Relaxed structures: I4/mmm In(110) on Pm-3m TmTl(100)

5 cells of In(110) on 4 of TmTl(100), with [1-13] along [010]; the film is strained by +0.3% and −0.7% in the plane and +0.7% along its normal. The learned potential PET-MAD placed the film on the substrate, for up to three pairs of terminations. DFT then relaxed up to 6 Å on each side of the interface, with the rest of the substrate held and the rest of the film rigid, and the same atoms of each slab alone.

The interface (In25Tl16Tm16), relaxed in r2SCAN+rVV10:
57
Lattice="7.4147 0 0 0 7.4147 0 0 0 38.4" pbc="T T F"
Tl 1.855 1.851 6.62
Tl 5.562 1.851 6.62
Tl 1.855 5.558 6.62
Tl 5.562 5.558 6.62
Tm 0.001 0 8.379
Tm 3.708 0 8.379
Tm 0.001 3.707 8.379
Tm 3.708 3.707 8.379
Tl 1.86 1.858 10.248
Tl 5.568 1.858 10.248
Tl 1.86 5.565 10.248
Tl 5.568 5.565 10.248
Tm 0 0 12.209
Tm 3.707 0 12.209
Tm 0 3.707 12.209
Tm 3.707 3.707 12.209
Tl 1.854 1.854 14.063
Tl 5.561 1.854 14.063
Tl 1.854 5.561 14.063
Tl 5.561 5.561 14.063
Tm 3.704 3.707 16.047
Tm 3.705 -0.001 16.118
Tm 7.412 -0.001 16.07
Tm 7.413 3.708 16.113
Tl 1.862 1.876 18.003
Tl 5.56 1.861 18.003
Tl 5.544 5.537 18.003
Tl 1.847 5.553 18.004
Tm 7.409 7.413 19.945
Tm 3.703 3.708 20.005
Tm 3.701 0.004 20.114
Tm 7.408 3.71 20.162
In 1.824 1.8 21.892
In 5.568 1.804 21.896
In 1.848 5.611 21.895
In 5.565 5.628 21.895
In 7.398 3.727 23.693
In 3.692 0.026 23.788
In 6.217 1.267 25.047
In 2.475 2.581 25.012
In 4.9 4.881 25.01
In 1.151 6.204 25.026
In 1.44 0.751 27.532
In 4.406 2.234 27.532
In 7.372 3.717 27.532
In 2.923 5.2 27.532
In 5.889 6.683 27.532
In 3.665 0.004 29.884
In 6.631 1.488 29.884
In 2.182 2.97 29.884
In 5.148 4.453 29.884
In 0.699 5.936 29.884
In 1.441 0.75 32.237
In 4.407 2.233 32.237
In 7.373 3.716 32.237
In 2.924 5.199 32.237
In 5.89 6.682 32.237

The strained slab of I4/mmm In(110) alone (In25), relaxed in r2SCAN+rVV10:
25
Lattice="7.4147 0 0 0 7.4147 0 0 0 22.4" pbc="T T F"
In 1.425 0.77 6.426
In 4.388 2.255 6.438
In 7.356 3.737 6.428
In 2.905 5.219 6.429
In 5.865 6.703 6.427
In 3.641 0.026 8.831
In 6.612 1.51 8.824
In 2.158 2.994 8.828
In 5.127 4.478 8.827
In 0.674 5.962 8.824
In 1.411 0.774 11.193
In 4.377 2.257 11.193
In 7.343 3.74 11.193
In 2.894 5.223 11.193
In 5.86 6.706 11.193
In 3.637 0.028 13.545
In 6.603 1.51 13.545
In 2.154 2.993 13.545
In 5.12 4.476 13.545
In 0.671 5.959 13.545
In 1.413 0.773 15.898
In 4.378 2.256 15.898
In 7.344 3.739 15.898
In 2.896 5.222 15.898
In 5.861 6.705 15.898

The interface (In25Tl16Tm16), relaxed in r2SCAN+rVV10:
57
Lattice="7.4147 0 0 0 7.4147 0 0 0 38.4" pbc="T T F"
Tm 3.702 3.7 6.597
Tm 7.409 3.7 6.597
Tm 3.702 7.407 6.597
Tm 7.409 7.407 6.597
Tl 1.853 1.853 8.382
Tl 5.56 1.853 8.382
Tl 1.853 5.56 8.382
Tl 5.56 5.56 8.382
Tm 3.705 3.706 10.422
Tm 7.412 3.706 10.422
Tm 3.705 7.413 10.422
Tm 7.412 7.413 10.422
Tl 1.854 1.854 12.346
Tl 5.561 1.854 12.346
Tl 1.854 5.561 12.346
Tl 5.561 5.561 12.346
Tm 0 0 14.2
Tm 3.707 0 14.2
Tm 0 3.707 14.2
Tm 3.707 3.707 14.2
Tl 5.548 1.835 16.099
Tl 1.888 1.858 16.096
Tl 1.868 5.581 16.099
Tl 5.528 5.558 16.097
Tm 0 0 18.038
Tm 0.001 3.708 18.028
Tm 3.708 3.708 18.11
Tm 3.707 7.414 18.152
Tl 1.771 1.814 19.894
Tl 5.571 1.898 19.925
Tl 1.843 5.516 19.928
Tl 5.646 5.602 19.896
In 3.7 7.412 22.106
In 2.235 3.029 22.626
In 5.162 4.382 22.623
In 6.736 1.48 22.684
In 0.662 5.94 22.685
In 4.398 2.204 25.037
In 2.991 5.231 25.036
In 5.873 6.716 25.042
In 1.514 0.718 25.059
In 7.405 3.712 25.16
In 6.704 1.36 27.735
In 2.255 2.842 27.735
In 5.221 4.325 27.735
In 0.772 5.808 27.735
In 3.738 7.291 27.735
In 1.515 0.613 30.087
In 4.481 2.096 30.087
In 0.032 3.579 30.087
In 2.998 5.062 30.087
In 5.964 6.545 30.087
In 6.705 1.358 32.44
In 2.257 2.841 32.44
In 5.223 4.324 32.44
In 0.774 5.807 32.44
In 3.74 7.29 32.44
